Relaxed surfaces of AsSc3Te2 (R-3m)

Miller indices refer to the conventional cell with roughly a = 4.0 Å, c = 30.1 Å. A slab's termination, or an adsorbate's site, needn't be the most stable one. Unless it was free, the lattice is the bulk crystal's, which may come from another functional.

A (01-12) slab (3 As, 9 Sc and 6 Te atoms), relaxed in r2SCAN:
18
Lattice="4.0206 0 0 0 10.4347 0 0 0 24.7451" pbc="T T F"
Te 0 2.088 7.371
Sc 2.01 0.111 8.455
Sc 2.01 3.377 9.021
As 0 8.849 8.965
Sc 2.01 7.314 9.889
Te 0 5.12 10.311
Te 2.01 1.36 11.003
Sc 0 9.735 11.652
Sc 0 2.894 12.373
As 2.01 8.111 12.373
Sc 0 6.487 13.093
Te 2.01 4.427 13.742
Te 0 0.667 14.434
Sc 2.01 8.908 14.856
Sc 2.01 2.41 15.724
As 0 7.373 15.78
Sc 2.01 5.676 16.29
Te 0 3.699 17.374

A (01-12) slab with H added as an adsorbate (6 As, 1 H, 18 Sc and 12 Te atoms), relaxed in r2SCAN with the first 20 atoms held:
37
Lattice="8.0411 0 0 0 10.4347 0 0 0 24.7451" pbc="T T F"
Te 0 2.088 6.121
Te 4.021 2.088 6.121
Sc 2.01 0.111 7.205
Sc 6.031 0.111 7.205
As 0 8.849 7.715
As 4.021 8.849 7.715
Sc 2.01 3.377 7.771
Sc 6.031 3.377 7.771
Sc 2.01 7.314 8.639
Sc 6.031 7.314 8.639
Te 0 5.12 9.061
Te 4.021 5.12 9.061
Te 2.01 1.36 9.753
Te 6.031 1.36 9.753
Sc 0 9.735 10.402
Sc 4.021 9.735 10.402
Sc 0 2.894 11.123
Sc 4.021 2.894 11.123
As 2.01 8.111 11.123
As 6.031 8.111 11.123
Sc 0.02 6.473 11.859
Sc 4.001 6.473 11.859
Te 6.031 4.427 12.498
Te 2.01 4.323 12.591
Te 4.08 0.672 13.085
Te 7.982 0.672 13.085
Sc 6.031 8.888 13.613
Sc 2.01 9.033 13.782
Sc 6.031 2.387 14.462
As 0.005 7.352 14.545
As 4.015 7.352 14.545
Sc 2.01 2.021 14.665
Sc 2.01 5.643 15.073
Sc 6.031 5.646 15.056
H 2.01 0.109 15.23
Te 0.009 3.633 16.121
Te 4.012 3.633 16.121

A (01-12) slab with Cl added as an adsorbate (6 As, 1 Cl, 18 Sc and 12 Te atoms), relaxed in r2SCAN with the first 20 atoms held:
37
Lattice="8.0411 0 0 0 10.4347 0 0 0 24.7451" pbc="T T F"
Te 0 2.088 6.121
Te 4.021 2.088 6.121
Sc 2.01 0.111 7.205
Sc 6.031 0.111 7.205
As 0 8.849 7.715
As 4.021 8.849 7.715
Sc 2.01 3.377 7.771
Sc 6.031 3.377 7.771
Sc 2.01 7.314 8.639
Sc 6.031 7.314 8.639
Te 0 5.12 9.061
Te 4.021 5.12 9.061
Te 2.01 1.36 9.753
Te 6.031 1.36 9.753
Sc 0 9.735 10.402
Sc 4.021 9.735 10.402
Sc 0 2.894 11.123
Sc 4.021 2.894 11.123
As 2.01 8.111 11.123
As 6.031 8.111 11.123
Sc 0.022 6.466 11.848
Sc 3.998 6.466 11.848
Te 6.031 4.424 12.496
Te 2.01 4.324 12.595
Te 4.062 0.682 13.112
Te 8 0.682 13.112
Sc 6.031 8.9 13.606
Sc 2.01 8.975 13.789
Sc 6.031 2.396 14.474
As 4.025 7.341 14.519
As 8.037 7.341 14.519
Sc 2.01 2.107 14.741
Sc 2.01 5.645 15.075
Sc 6.031 5.653 15.05
Cl 2.01 10.412 16.021
Te 4.033 3.682 16.141
Te 8.029 3.682 16.141

A (01-12) slab with Cl added as an adsorbate (6 As, 1 Cl, 18 Sc and 12 Te atoms), relaxed in r2SCAN with the first 20 atoms held:
37
Lattice="8.0411 0 0 0 10.4347 0 0 0 24.7451" pbc="T T F"
Te 0 2.088 6.121
Te 4.021 2.088 6.121
Sc 2.01 0.111 7.205
Sc 6.031 0.111 7.205
As 0 8.849 7.715
As 4.021 8.849 7.715
Sc 2.01 3.377 7.771
Sc 6.031 3.377 7.771
Sc 2.01 7.314 8.639
Sc 6.031 7.314 8.639
Te 0 5.12 9.061
Te 4.021 5.12 9.061
Te 2.01 1.36 9.753
Te 6.031 1.36 9.753
Sc 0 9.735 10.402
Sc 4.021 9.735 10.402
Sc 0 2.894 11.123
Sc 4.021 2.894 11.123
As 2.01 8.111 11.123
As 6.031 8.111 11.123
Sc 4.022 6.469 11.816
Sc 8.04 6.469 11.816
Te 6.031 4.418 12.506
Te 2.01 4.429 12.588
Te 0.015 0.65 13.177
Te 4.006 0.65 13.177
Sc 2.01 8.875 13.61
Sc 6.031 8.895 13.608
Sc 2.011 2.4 14.514
Sc 6.031 2.369 14.462
As 4.034 7.331 14.475
As 8.028 7.331 14.475
Sc 6.031 5.654 15.069
Sc 2.01 5.81 15.512
Te 4.053 3.629 16.125
Te 8.01 3.628 16.125
Cl 2.013 6.6 17.675

A (01-12) slab (6 As, 18 Sc and 12 Te atoms), relaxed in r2SCAN with the first 20 atoms held:
36
Lattice="8.0411 0 0 0 10.4347 0 0 0 24.7451" pbc="T T F"
Te 0 2.088 6.121
Te 4.021 2.088 6.121
Sc 2.01 0.111 7.205
Sc 6.031 0.111 7.205
As 0 8.849 7.715
As 4.021 8.849 7.715
Sc 2.01 3.377 7.771
Sc 6.031 3.377 7.771
Sc 2.01 7.314 8.639
Sc 6.031 7.314 8.639
Te 0 5.12 9.061
Te 4.021 5.12 9.061
Te 2.01 1.36 9.753
Te 6.031 1.36 9.753
Sc 0 9.735 10.402
Sc 4.021 9.735 10.402
Sc 0 2.894 11.123
Sc 4.021 2.894 11.123
As 2.01 8.111 11.123
As 6.031 8.111 11.123
Sc 0 6.487 11.842
Sc 4.02 6.487 11.842
Te 2.01 4.428 12.494
Te 6.031 4.428 12.494
Te 0 0.666 13.182
Te 4.02 0.666 13.182
Sc 2.01 8.904 13.608
Sc 6.031 8.902 13.607
Sc 2.01 2.407 14.474
Sc 6.031 2.407 14.474
As 0 7.37 14.533
As 4.021 7.37 14.533
Sc 2.01 5.675 15.04
Sc 6.031 5.673 15.041
Te 0.001 3.691 16.125
Te 4.02 3.691 16.125
